Relaxed point defects in Zn3N2 (Ia-3)

Each is one defect in a periodic cell, named by the atoms that it adds and removes. Nearby atoms may have rearranged, and its site needn't be the most stable one. Unless it was free, the lattice is the bulk crystal's, which may come from another functional.

In in place of one Zn atom (InN32Zn47, atomic moments summing to 0.7 μB), loosely relaxed in HSE06:
80
Lattice="0 0 -9.7159 0 9.7159 0 9.7159 0 0" pbc="T T T"
N 7.279 2.219 -9.709
N 2.434 2.646 -9.708
Zn 1.429 6.072 -8.768
Zn 8.286 8.493 -8.759
Zn 3.47 1.231 -8.732
Zn 6.276 3.649 -8.732
Zn 8.736 1.432 -8.507
Zn 0.962 3.448 -8.509
Zn 5.831 6.285 -8.506
Zn 3.907 8.293 -8.505
Zn 6.075 0.965 -8.294
Zn 3.65 3.903 -8.292
Zn 8.506 5.819 -8.287
Zn 1.234 8.712 -8.292
N 4.858 2.429 -7.507
N 0.003 7.282 -7.51
N 2.219 4.877 -7.314
N 7.078 4.862 -7.287
N 2.663 9.707 -7.297
N 7.499 9.706 -7.3
N 0.001 2.431 -7.09
N 4.862 7.29 -7.08
Zn 1.193 0.95 -6.422
Zn 8.496 3.886 -6.277
Zn 3.648 5.829 -6.295
Zn 6.065 8.746 -6.294
Zn 3.914 1.411 -6.07
Zn 5.813 3.432 -6.066
Zn 0.968 6.294 -6.076
Zn 8.724 8.265 -6.1
Zn 8.265 1.207 -5.858
Zn 1.426 3.677 -5.875
Zn 6.288 6.074 -5.828
Zn 3.431 8.503 -5.817
N 4.871 0.004 -4.858
N 2.477 2.285 -4.929
N 7.297 2.643 -4.878
N 0.001 4.856 -4.863
N 4.867 4.868 -4.862
N 2.442 7.057 -4.87
N 7.286 7.511 -4.86
N 0.01 9.685 -4.911
Zn 6.335 1.224 -3.885
Zn 3.455 3.659 -3.892
Zn 8.295 6.086 -3.911
Zn 1.426 8.417 -3.865
In 0.976 1.451 -3.65
Zn 8.666 3.5 -3.618
Zn 3.9 6.293 -3.65
Zn 5.822 8.291 -3.649
Zn 3.76 0.921 -3.39
Zn 6.046 3.926 -3.419
Zn 1.212 5.767 -3.44
Zn 8.488 8.727 -3.447
N 0.011 7.278 -2.663
N 4.877 2.437 -2.639
N 2.225 0.031 -2.445
N 2.644 4.842 -2.422
N 7.493 4.884 -2.431
N 7.087 9.714 -2.438
N 9.643 2.494 -2.159
N 4.85 7.3 -2.22
Zn 8.482 0.963 -1.395
Zn 1.217 3.899 -1.392
Zn 6.063 5.845 -1.419
Zn 3.631 8.735 -1.402
Zn 5.822 1.438 -1.201
Zn 3.895 3.435 -1.212
Zn 8.74 6.285 -1.224
Zn 0.928 8.257 -1.2
Zn 3.432 6.064 -0.971
Zn 6.28 8.511 -0.977
Zn 8.255 3.679 -0.93
Zn 1.461 1.159 -0.837
N 4.858 0.005 -0.011
N 4.859 4.861 -0.004
N 9.71 4.871 -0.001
N 7.284 7.077 -0.018
N 2.431 7.512 -0.019
N 0.006 9.707 -0.002

One interstitial H atom (HN16Zn24), relaxed in r2SCAN with the lattice free:
41
Lattice="-4.8964 -4.9404 4.8964 4.8523 -4.8524 -4.8523 4.8964 -4.8964 4.9404" pbc="T T T"
N 2.565 -4.915 -2.437
Zn 3.541 -6.483 -1.343
Zn 5.787 -8.202 -1.135
Zn 3.442 -3.671 -1.056
Zn 1.349 -8.552 -0.952
N 4.844 -9.73 0.047
N 7.277 -7.462 0.037
N 2.378 -7.17 0.081
Zn 3.387 -8.608 0.994
Zn 1.488 -3.656 0.983
Zn -1.015 -8.309 1.145
Zn 0.931 -6.271 1.202
Zn 3.689 -5.913 1.434
Zn -1.166 -3.907 1.444
Zn 6.037 -8.834 1.5
Zn 1.114 -10.709 1.552
N -0.013 -2.406 2.247
N 4.933 -7.294 2.311
N 2.256 -4.875 2.417
N 2.584 -9.761 2.495
N -0.102 -7.3 2.584
N 4.849 -12.233 2.663
Zn 1.322 -8.463 3.271
Zn 5.918 -10.699 3.444
Zn 3.674 -3.874 3.387
Zn -1.223 -5.854 3.482
Zn 3.956 -8.298 3.735
Zn 5.821 -6.354 3.854
Zn 3.323 -10.932 3.985
Zn 1.476 -5.944 3.951
H 0.483 -10.301 4.393
N 2.416 -7.487 4.839
N 4.852 -9.75 4.928
N -2.438 -7.178 4.878
N 4.828 -14.662 4.964
N -0.11 -9.708 4.986
Zn 3.42 -6.063 5.816
Zn 1.035 -8.364 6.083
Zn -1.004 -6.411 6.098
Zn 1.604 -11.14 6.231
N 2.292 -9.717 7.394

One interstitial Ni atom (N32NiZn48), relaxed in r2SCAN with the lattice free:
81
Lattice="-9.7311 -0.0541 -0.03 -0.0542 -9.7269 0.0095 0.0301 -0.0096 9.8144" pbc="T T T"
N -7.306 -7.117 0.017
N -4.879 -4.901 -0.003
N -0.035 -4.83 0.044
N -2.46 -2.689 0.018
N -7.324 -2.269 -0.004
N -4.933 -0.041 -0.014
Zn -0.887 -8.189 0.923
Zn -1.463 -1.186 0.904
Zn -6.41 -8.581 1.013
Zn -3.426 -6.075 0.996
Zn -8.329 -3.663 1.013
Zn -8.762 -6.292 1.23
Zn -3.935 -3.452 1.216
Zn -5.876 -1.486 1.207
Zn -3.77 -8.797 1.34
Zn -6.072 -5.881 1.45
Zn -1.245 -3.855 1.48
Zn -8.57 -0.983 1.463
N -4.89 -7.34 2.271
N -0.035 -2.4 2.281
N -2.382 -0.144 2.344
N -7.518 -4.911 2.434
N -7.225 -9.723 2.491
N -0.125 -7.299 2.537
N -2.652 -4.886 2.48
N -4.929 -2.49 2.645
Zn -1.873 -8.263 3.255
Zn -3.746 -1.035 3.443
Zn -8.731 -8.756 3.49
Zn -1.151 -5.753 3.47
Zn -6.1 -3.94 3.47
Zn -5.916 -8.321 3.684
Zn -3.953 -6.306 3.69
Zn -8.805 -3.373 3.718
Zn -1.042 -1.314 3.685
Zn -3.436 -3.685 3.94
Zn -6.382 -1.231 3.902
Zn -8.223 -6.029 3.957
N -7.299 -7.478 4.895
N -2.422 -7.156 4.917
N -9.717 -4.899 4.881
N -4.855 -4.91 4.908
N -7.279 -2.707 4.908
N -2.448 -2.26 4.917
N -9.57 -0.239 4.895
N -4.884 -0.065 4.894
Ni -1.079 -8.559 5.343
Zn -3.461 -8.654 5.846
Zn -6.271 -6.117 5.935
Zn -1.465 -3.685 5.892
Zn -8.215 -1.26 5.932
Zn -5.824 -3.488 6.129
Zn -3.914 -1.52 6.125
Zn -8.615 -8.228 6.202
Zn -0.849 -6.275 6.16
Zn -3.619 -5.922 6.339
Zn -6.034 -8.836 6.373
Zn -8.515 -3.933 6.363
Zn -1.231 -1.07 6.389
N -4.872 -7.339 7.143
N 0.003 -2.462 7.205
N -2.213 -4.919 7.333
N -7.501 -9.743 7.364
N -7.086 -4.896 7.368
N -2.685 -0.093 7.443
N -4.864 -2.499 7.574
N -9.671 -7.302 7.674
Zn -1.191 -8.794 8.17
Zn -8.485 -5.811 8.437
Zn -3.645 -3.968 8.356
Zn -6.056 -1.016 8.366
Zn -3.879 -8.35 8.557
Zn -5.8 -6.372 8.624
Zn -0.954 -3.446 8.631
Zn -8.742 -1.519 8.592
Zn -8.277 -8.555 8.847
Zn -1.425 -6.077 8.834
Zn -6.293 -3.71 8.844
Zn -3.454 -1.288 8.88
N -2.475 -7.499 9.778
N 0.03 -0.027 9.766

One interstitial P atom (N32PZn48, net moment 1.1 μB), relaxed in r2SCAN with the lattice free:
81
Lattice="-9.8211 0.0463 -0.0519 0.0465 -9.7923 -0.0386 0.0522 0.0386 9.8051" pbc="T T T"
N -9.778 0.04 -0.052
N -1.172 -4.833 0.022
N -7.273 -2.208 -0.016
N -2.521 -2.405 0.057
Zn -2.978 -5.826 0.785
Zn -1.548 -0.946 0.89
Zn -6.178 -8.545 0.989
Zn -0.811 -8.154 1.056
Zn -4.024 -3.283 1.065
Zn -5.876 -1.341 1.217
Zn -8.335 -6.487 1.296
Zn -8.147 -3.554 1.257
Zn -3.54 -8.657 1.381
Zn -5.733 -5.783 1.509
Zn -8.644 -0.886 1.469
Zn -1.379 -3.546 1.595
N -4.832 -7.387 2.258
N -9.707 -2.417 2.289
N -2.18 -9.736 2.431
N -7.284 -4.957 2.449
N -7.153 0.022 2.424
N -9.687 -7.293 2.538
N -2.576 -4.873 2.544
N -4.868 -2.388 2.622
Zn -0.994 -5.799 3.27
Zn -8.489 -8.746 3.416
Zn -3.695 -0.904 3.389
Zn -3.748 -6.311 3.545
Zn -6.03 -3.847 3.482
Zn -0.963 -1.367 3.646
Zn -5.78 -8.281 3.718
Zn -1.336 -8.54 3.824
Zn -8.83 -3.29 3.824
Zn -3.433 -3.63 3.897
Zn -6.354 -1.134 3.916
Zn -8.16 -5.972 3.958
N -2.386 -7.164 4.817
N -9.701 -4.848 4.844
N -9.765 0.034 4.839
N -7.282 -7.509 4.865
N -4.842 -4.855 4.851
N -7.307 -2.582 4.893
N -2.383 -2.219 4.869
N -4.867 0.02 4.891
Zn -1.424 -3.733 5.741
Zn -3.321 -8.6 5.816
Zn -6.205 -6.103 5.829
Zn -0.84 -6.441 5.853
Zn -8.333 -1.2 5.902
Zn -8.719 -8.387 6.046
Zn -3.887 -1.454 6.038
Zn -5.885 -3.435 6.088
Zn -3.611 -5.89 6.158
Zn -5.978 -8.808 6.345
Zn -1.174 -1 6.298
Zn -8.617 -3.928 6.491
N -4.793 -7.316 7.094
N -2.318 -4.793 7.182
N 0.023 -2.452 7.209
N -7.026 -4.88 7.259
N -7.501 0.02 7.301
N -2.585 0.013 7.312
N -0.016 -7.38 7.374
N -4.885 -2.385 7.484
Zn -8.385 -6.178 8.045
Zn -3.825 -3.947 8.129
Zn -1.053 -8.884 8.253
Zn -1.577 -6.221 8.373
Zn -6.095 -0.971 8.358
Zn -3.821 -8.323 8.534
Zn -1.33 -3.247 8.466
Zn -5.695 -6.34 8.598
Zn -8.807 -1.561 8.653
Zn -3.498 -1.124 8.748
Zn -8.123 -8.719 8.83
Zn -6.409 -3.702 8.81
P -9.307 -4.855 9.641
N -4.804 -9.716 9.73
N -2.344 -7.536 9.734
N -7.151 -7.236 9.662
N -4.732 -4.829 9.752

One interstitial C atom (CN32Zn48, net moment 0.5 μB), relaxed in r2SCAN with the lattice free:
81
Lattice="-9.7452 -0.0133 0.0318 -0.0133 -9.7616 -0.035 -0.0314 0.0348 9.8338" pbc="T T T"
N -4.889 -9.767 -0.006
N -0.014 -9.758 -0.021
N -2.458 -7.529 0.01
N -9.75 -4.895 0.037
N -4.876 -4.886 0.007
N -2.469 -2.619 0.043
N -7.299 -2.245 0.024
Zn -8.242 -3.749 0.916
Zn -6.355 -8.595 0.973
Zn -3.472 -6.105 0.991
Zn -8.837 -6.442 1.051
Zn -1.441 -1.227 1.051
Zn -1.008 -8.391 1.201
Zn -5.823 -1.472 1.221
Zn -3.876 -3.454 1.267
Zn -6.076 -5.89 1.379
Zn -8.525 -0.988 1.447
Zn -3.712 -8.799 1.468
Zn -1.152 -3.923 1.58
N -0.014 -2.383 2.246
N -4.904 -7.334 2.265
N -2.665 -4.885 2.442
N -7.394 -4.827 2.413
N -7.112 -0.021 2.499
N -2.261 -0.015 2.485
N -9.681 -7.39 2.572
N -4.86 -2.426 2.685
Zn -1.312 -6.108 3.253
Zn -8.623 -8.903 3.432
Zn -5.933 -3.966 3.412
Zn -3.674 -0.99 3.499
Zn -8.143 -6.236 3.585
Zn -8.522 -3.3 3.553
Zn -5.894 -8.356 3.686
Zn -3.984 -6.365 3.743
Zn -0.955 -1.543 3.784
Zn -6.295 -1.24 3.949
Zn -1.548 -8.674 3.97
Zn -3.329 -3.732 3.989
N -9.718 -4.825 4.189
N -2.462 -7.157 4.846
N -7.352 -7.482 4.899
N -4.893 -4.872 4.932
N -4.892 0.002 4.945
N -0.021 0.017 4.938
N -7.356 -2.588 5
N -2.429 -2.272 4.976
C -0.054 -4.926 5.415
Zn -3.507 -8.507 5.911
Zn -6.449 -6.017 5.883
Zn -8.264 -1.091 5.915
Zn -8.85 -8.197 6.081
Zn -5.849 -3.387 6.117
Zn -1.211 -6.393 6.234
Zn -3.907 -1.399 6.166
Zn -1.634 -3.509 6.288
Zn -6.129 -8.747 6.35
Zn -3.827 -5.788 6.438
Zn -1.178 -0.847 6.444
Zn -8.551 -3.704 6.535
N -4.929 -7.313 7.17
N -0.104 -2.348 7.303
N -7.536 -9.726 7.374
N -2.688 -9.715 7.361
N -7.13 -4.843 7.415
N -2.383 -4.912 7.45
N -0.048 -7.328 7.588
N -4.904 -2.412 7.583
Zn -8.626 -5.818 8.291
Zn -1.271 -8.753 8.411
Zn -6.074 -0.929 8.386
Zn -3.711 -3.842 8.469
Zn -3.968 -8.263 8.639
Zn -5.908 -6.278 8.588
Zn -8.773 -1.356 8.666
Zn -8.355 -8.513 8.807
Zn -0.95 -3.302 8.824
Zn -1.527 -6.015 8.916
Zn -6.315 -3.621 8.852
Zn -3.439 -1.139 8.885
N -7.327 -7.115 9.81

One interstitial Al atom (AlN32Zn48), relaxed in r2SCAN with the lattice free:
81
Lattice="-9.7987 0.0254 -0.0237 0.0254 -9.7936 -0.0228 0.0237 0.0228 9.775" pbc="T T T"
N -2.362 -7.45 -0.006
N -7.368 -2.214 -0.016
Zn -6.251 -8.553 0.907
Zn -3.577 -6.096 0.864
Zn -8.428 -3.686 0.942
Zn -1.467 -1.142 0.852
Zn -1.024 -6.009 0.967
Zn -3.922 -3.4 1.106
Zn -0.884 -8.507 1.17
Zn -5.864 -1.427 1.157
Zn -3.647 -8.784 1.391
Zn -8.343 -6.581 1.399
Zn -8.535 -0.93 1.401
Zn -5.983 -5.697 1.477
Zn -1.3 -3.565 1.599
N -4.857 -7.28 2.169
N -2.608 -4.866 2.321
N -9.727 -2.335 2.254
N -2.188 -9.757 2.358
N -7.097 -9.718 2.382
N -7.534 -4.864 2.394
N -0.041 -7.245 2.523
N -4.858 -2.416 2.583
Zn -8.532 -8.776 3.43
Zn -6.104 -3.84 3.423
Zn -3.668 -0.926 3.384
Zn -1.219 -5.753 3.502
Zn -5.837 -8.281 3.622
Zn -3.909 -6.295 3.633
Zn -8.79 -3.344 3.677
Zn -0.96 -1.359 3.661
Zn -1.405 -8.538 3.861
Zn -3.478 -3.619 3.863
Zn -6.308 -1.14 3.857
Zn -8.279 -5.977 3.969
N -4.832 -9.72 4.805
N -7.312 -7.482 4.83
N -2.391 -7.061 4.836
N -4.865 -4.842 4.848
N -2.431 -2.194 4.834
N -9.756 -9.733 4.851
N -9.765 -4.807 4.854
N -7.321 -2.588 4.854
Zn -1.464 -3.678 5.748
Zn -3.379 -8.54 5.794
Zn -8.273 -1.104 5.751
Zn -0.749 -6.434 5.891
Zn -6.301 -6.059 5.853
Zn -3.916 -1.397 6.021
Zn -8.724 -8.315 6.073
Zn -5.891 -3.403 6.076
Zn -3.612 -5.798 6.239
Zn -6.018 -8.77 6.278
Zn -1.191 -1.016 6.318
Zn -8.609 -3.833 6.381
N -4.815 -7.269 7.074
N -7.511 -9.748 7.241
N -2.597 -9.747 7.27
N -7.163 -4.857 7.305
N -0.133 -2.533 7.269
N -2.261 -4.684 7.369
N 0.007 -7.313 7.484
N -4.906 -2.349 7.47
Zn -1.086 -8.909 8.226
Zn -3.858 -3.875 8.224
Zn -1.657 -6.324 8.279
Zn -6.111 -0.931 8.294
Zn -8.612 -5.836 8.371
Zn -3.872 -8.349 8.488
Zn -5.836 -6.307 8.507
Al -1.13 -3.552 8.507
Zn -8.799 -1.465 8.507
Zn -8.259 -8.593 8.747
Zn -3.45 -1.196 8.717
Zn -6.453 -3.66 8.781
N -0.048 -4.662 9.601
N -4.811 -9.752 9.712
N -7.279 -7.144 9.65
N -4.91 -4.811 9.715
N -2.344 -2.62 9.67
N -9.747 0.026 9.689

One interstitial Na atom (N32NaZn48), relaxed in r2SCAN with the lattice free:
81
Lattice="-9.7911 -0.0549 -0.0588 -0.0554 -9.7922 0.0585 0.0588 -0.0581 9.794" pbc="T T T"
N -9.797 -4.974 -0.003
N -7.348 -2.302 -0.016
N -9.729 -9.824 0.092
N -2.437 -2.727 0.068
Zn -6.435 -8.659 0.888
Zn -3.442 -6.162 0.887
Zn -8.336 -3.761 0.925
Zn -5.859 -1.514 1.147
Zn -1.02 -8.3 1.249
Zn -8.853 -6.423 1.195
Zn -3.92 -3.546 1.214
Zn -1.513 -1.367 1.181
Zn -3.772 -8.845 1.413
Zn -6.149 -5.926 1.367
Zn -8.579 -1.085 1.431
Zn -1.191 -4.018 1.501
N -4.999 -7.409 2.186
N -0.027 -2.455 2.301
N -2.688 -4.952 2.426
N -7.545 -4.926 2.412
N -2.32 -0.028 2.421
N -7.234 -9.817 2.459
N -4.922 -2.501 2.608
N -0.048 -7.351 2.698
Zn -8.718 -8.906 3.436
Zn -6.086 -3.986 3.401
Zn -3.694 -1.089 3.405
Zn -6.129 -8.32 3.536
Zn -4.036 -6.29 3.517
Zn -1.303 -5.925 3.561
Zn -8.761 -3.478 3.646
Zn -1.52 -8.607 3.845
Zn -8.343 -6.147 3.834
Zn -0.941 -1.481 3.785
Zn -6.365 -1.264 3.823
Zn -3.421 -3.721 3.921
N -2.603 -7.163 4.745
N -0.025 -4.822 4.797
N -7.355 -7.525 4.886
N -4.873 -4.915 4.862
N -7.334 -2.667 4.884
N -2.441 -2.276 4.905
N -4.97 -0.182 4.886
N -0.113 -9.735 5.032
Zn -3.926 -8.46 5.115
Zn -8.308 -1.183 5.798
Zn -6.289 -6.133 5.866
Zn -1.492 -3.723 5.881
Zn -5.768 -3.468 6.047
Zn -8.72 -8.376 6.1
Zn -3.541 -5.956 6.239
Zn -3.86 -1.408 6.164
Zn -0.24 -5.917 6.318
Zn -6.113 -8.883 6.406
Zn -8.419 -3.782 6.374
Zn -1.182 -1.123 6.387
Na -1.708 -8.147 6.614
N -4.846 -7.418 7.068
N 0.028 -2.493 7.235
N -2.148 -5.008 7.34
N -7.066 -4.901 7.296
N -7.567 -9.855 7.356
N -9.624 -7.304 7.543
N -4.837 -2.546 7.548
N -2.627 -0.226 7.463
Zn -3.629 -4.086 8.3
Zn -6.07 -1.053 8.278
Zn -8.393 -5.87 8.41
Zn -3.904 -8.53 8.452
Zn -5.764 -6.464 8.55
Zn -0.946 -3.559 8.632
Zn -8.71 -1.561 8.554
Zn -1.397 -9.597 8.847
Zn -8.435 -8.602 8.779
Zn -1.32 -6.31 8.82
Zn -6.244 -3.756 8.777
Zn -3.49 -1.455 8.893
N -4.828 -5.018 9.747
N -4.874 -0.109 9.731
N -2.423 -7.703 9.761
N -7.303 -7.216 9.757

One interstitial B atom (BN32Zn48), relaxed in r2SCAN with the lattice free:
81
Lattice="-9.7584 -0.0877 -0.0091 -0.0884 -9.8204 0.0787 0.009 -0.078 9.775" pbc="T T T"
N -0.036 -0.025 0.008
N -2.548 -7.573 0.077
N -7.451 -7.295 0.086
N -9.76 -5.027 0.087
B -5.647 -4.695 0.717
Zn -8.311 -3.727 0.824
Zn -6.453 -8.746 0.999
Zn -1.411 -1.256 0.962
Zn -3.523 -6.224 1.18
Zn -5.842 -1.564 1.159
Zn -1.144 -8.436 1.275
Zn -8.974 -6.556 1.323
Zn -3.542 -3.226 1.437
Zn -8.546 -1.085 1.424
Zn -3.809 -8.959 1.562
N -6.607 -4.482 1.608
Zn -1.074 -4.093 1.598
Zn -6.679 -6.404 2.203
N -9.669 -2.656 2.257
N -4.955 -7.454 2.369
N -7.132 -0.089 2.428
N -2.237 -0.092 2.438
N -2.657 -4.906 2.471
N -0.221 -7.502 2.746
N -4.817 -2.396 2.651
Zn -6.02 -3.912 3.411
Zn -8.672 -8.97 3.519
Zn -3.643 -1.011 3.513
Zn -1.326 -5.995 3.551
Zn -0.959 -1.538 3.675
Zn -5.965 -8.531 3.785
Zn -4.029 -6.527 3.843
Zn -8.853 -3.659 3.772
Zn -8.394 -6.293 3.922
Zn -6.321 -1.293 3.87
Zn -1.551 -8.702 3.996
Zn -3.412 -3.833 4.04
N -7.3 -2.819 4.791
N -4.932 -5.01 4.904
N -2.438 -2.339 4.91
N -4.893 -0.098 4.919
N -0.004 -0.107 4.887
N -7.427 -7.745 5.037
N -2.53 -7.248 4.986
N -0.063 -5.008 4.953
Zn -8.299 -1.383 5.802
Zn -6.429 -6.217 5.87
Zn -3.546 -8.684 5.969
Zn -1.49 -3.764 5.953
Zn -5.798 -3.507 5.967
Zn -3.913 -1.512 6.121
Zn -8.906 -8.547 6.181
Zn -1.062 -6.446 6.179
Zn -1.199 -1.075 6.33
Zn -6.219 -8.918 6.412
Zn -8.63 -4.157 6.377
Zn -3.761 -5.99 6.475
N -4.978 -7.46 7.207
N -0.023 -2.574 7.15
N -7.564 -0.148 7.286
N -2.646 -0.098 7.31
N -7.236 -5.128 7.397
N -2.29 -4.989 7.39
N -4.96 -2.56 7.492
N -0.129 -7.459 7.627
Zn -3.686 -3.897 8.34
Zn -6.084 -0.994 8.31
Zn -1.33 -8.924 8.402
Zn -8.662 -6.114 8.408
Zn -6.601 -3.582 8.408
Zn -8.844 -1.539 8.498
Zn -6.045 -6.551 8.636
Zn -0.962 -3.561 8.638
Zn -4.013 -8.401 8.675
Zn -3.409 -1.223 8.807
Zn -8.452 -8.782 8.873
Zn -1.571 -6.216 8.862
N -4.713 -5.147 9.606
N -2.444 -2.694 9.716
N -7.333 -2.275 9.675
N -4.958 -9.923 9.836

One interstitial Co atom (CoN32Zn48, net moment 1.5 μB), relaxed in r2SCAN with the lattice free:
81
Lattice="-9.8215 -0.0315 0.0064 -0.0315 -9.7467 -0.0593 -0.0064 0.0592 9.7356" pbc="T T T"
N -9.826 -4.887 -0.007
N -4.869 -4.902 0.012
N -7.334 -2.244 0.001
Zn -6.376 -8.547 0.882
Zn -3.446 -6.121 0.999
Zn -8.341 -3.68 0.956
Zn -1.408 -1.227 0.955
Zn -8.858 -6.374 1.136
Zn -0.983 -8.315 1.159
Zn -3.867 -3.463 1.234
Zn -5.851 -1.454 1.191
Zn -3.711 -8.815 1.391
Zn -6.104 -5.848 1.397
Zn -8.564 -0.987 1.403
Zn -1.164 -3.938 1.534
N -4.909 -7.331 2.155
N -9.791 -2.442 2.186
N -7.523 -4.877 2.383
N -2.628 -4.907 2.445
N -2.237 -0.053 2.402
N -7.128 -0.022 2.41
N -9.808 -7.35 2.579
N -4.884 -2.452 2.624
Zn -8.628 -8.839 3.31
Zn -6.095 -3.905 3.382
Zn -3.671 -1.009 3.41
Zn -1.237 -5.944 3.518
Zn -5.867 -8.364 3.568
Zn -8.749 -3.378 3.631
Zn -4.019 -6.343 3.664
Zn -8.306 -6.159 3.719
Zn -0.974 -1.528 3.667
Zn -1.483 -8.638 3.818
Zn -3.41 -3.712 3.915
Zn -6.328 -1.221 3.888
N -9.825 -4.725 4.639
N -2.568 -7.257 4.698
N -7.302 -7.577 4.776
N -4.962 -4.869 4.824
N -9.808 -0.056 4.832
N -7.342 -2.617 4.889
N -2.399 -2.304 4.901
N -4.898 -0.06 4.857
Zn -3.586 -8.59 5.775
Zn -6.558 -6.026 5.781
Zn -8.336 -1.157 5.791
Zn -8.873 -8.365 5.918
Co -9.428 -5.895 5.944
Zn -1.406 -3.786 5.9
Zn -3.878 -1.482 6.043
Zn -5.85 -3.385 6.076
Zn -6.172 -8.728 6.235
Zn -1.695 -6.699 6.331
Zn -1.205 -0.978 6.309
Zn -4.008 -5.695 6.387
Zn -8.482 -3.709 6.437
N -4.959 -7.32 7.082
N -2.64 -9.695 7.233
N -9.819 -2.407 7.15
N -9.776 -7.237 7.343
N -2.391 -4.939 7.275
N -7.028 -4.787 7.343
N -7.568 0.02 7.29
N -4.872 -2.38 7.507
Zn -1.225 -8.731 8.264
Zn -8.582 -5.701 8.3
Zn -3.66 -3.83 8.34
Zn -6.082 -0.907 8.265
Zn -3.926 -8.238 8.501
Zn -5.899 -6.265 8.505
Zn -8.777 -1.368 8.512
Zn -0.922 -3.277 8.616
Zn -8.382 -8.475 8.663
Zn -3.434 -1.136 8.746
Zn -1.492 -5.917 8.849
Zn -6.265 -3.59 8.829
N -9.828 -9.688 9.653
N -4.928 -9.692 9.669
N -2.434 -7.456 9.682
N -7.408 -7.055 9.658
N -2.456 -2.587 9.719

One interstitial O atom (N32OZn48), relaxed in r2SCAN with the lattice free:
81
Lattice="-9.7424 0.0319 -0.032 0.032 -9.7424 0.032 0.032 -0.0319 9.7424" pbc="T T T"
N -2.428 -7.494 0.016
N -2.375 -2.683 0.007
N -4.492 -0.361 0.357
Zn -8.303 -3.616 0.943
Zn -3.415 -6.053 0.966
Zn -1.453 -1.201 0.972
Zn -6.43 -8.396 1.074
Zn -0.945 -8.3 1.216
Zn -8.784 -6.246 1.185
Zn -3.878 -3.4 1.197
Zn -5.853 -1.517 1.23
Zn -6.053 -5.773 1.429
Zn -1.201 -3.897 1.432
Zn -8.543 -0.938 1.403
Zn -3.587 -8.743 1.545
N -4.873 -7.299 2.213
N -9.717 -2.414 2.198
N -2.62 -4.879 2.442
N -7.499 -4.832 2.407
N -7.102 0.012 2.389
N -2.171 -0.011 2.474
N 0.029 -7.311 2.645
N -4.843 -2.478 2.679
Zn -8.497 -8.739 3.425
Zn -1.177 -5.839 3.424
Zn -6.07 -3.904 3.443
Zn -3.653 -0.975 3.396
Zn -3.875 -6.293 3.644
Zn -8.757 -3.396 3.641
Zn -0.957 -1.436 3.649
Zn -5.795 -8.276 3.696
Zn -1.374 -8.526 3.932
Zn -8.272 -6.044 3.876
Zn -3.418 -3.653 3.893
Zn -6.296 -1.188 3.873
N -7.286 -7.481 4.841
N -7.285 -2.617 4.847
N -4.831 -9.732 4.874
N 0.041 -9.746 4.892
N -2.411 -7.097 4.86
N -4.85 -4.864 4.859
N 0.023 -4.876 4.872
N -2.407 -2.234 4.875
Zn -3.389 -8.543 5.801
Zn -6.284 -6.068 5.832
Zn -1.426 -3.677 5.835
Zn -8.318 -1.189 5.776
Zn -3.883 -1.439 6.049
Zn -8.728 -8.28 6.064
Zn -0.942 -6.324 6.072
Zn -5.825 -3.429 6.063
Zn -6.028 -8.757 6.336
Zn -3.633 -5.812 6.274
Zn -8.52 -3.88 6.288
Zn -1.206 -0.979 6.289
N -4.85 -7.251 7.047
N 0.01 -2.443 7.093
N -7.513 -9.714 7.247
N -2.605 -9.723 7.327
N -2.205 -4.883 7.307
N -7.083 -4.845 7.274
N 0.023 -7.31 7.509
N -4.834 -2.425 7.49
Zn -6.168 -1.078 8.13
Zn -1.121 -8.801 8.304
Zn -8.496 -5.836 8.276
Zn -3.634 -3.909 8.296
Zn -3.743 -8.166 8.424
Zn -5.807 -6.34 8.532
Zn -0.917 -3.479 8.522
Zn -8.79 -1.433 8.507
Zn -3.304 -1.266 8.739
Zn -8.224 -8.536 8.753
Zn -1.393 -6.099 8.767
Zn -6.288 -3.7 8.765
O -5.314 -9.25 9.246
N -7.313 -7.051 9.71
N -4.832 -4.878 9.729
N 0.043 -4.894 9.742
N -7.265 -2.217 9.687
N 0.057 -9.765 9.76
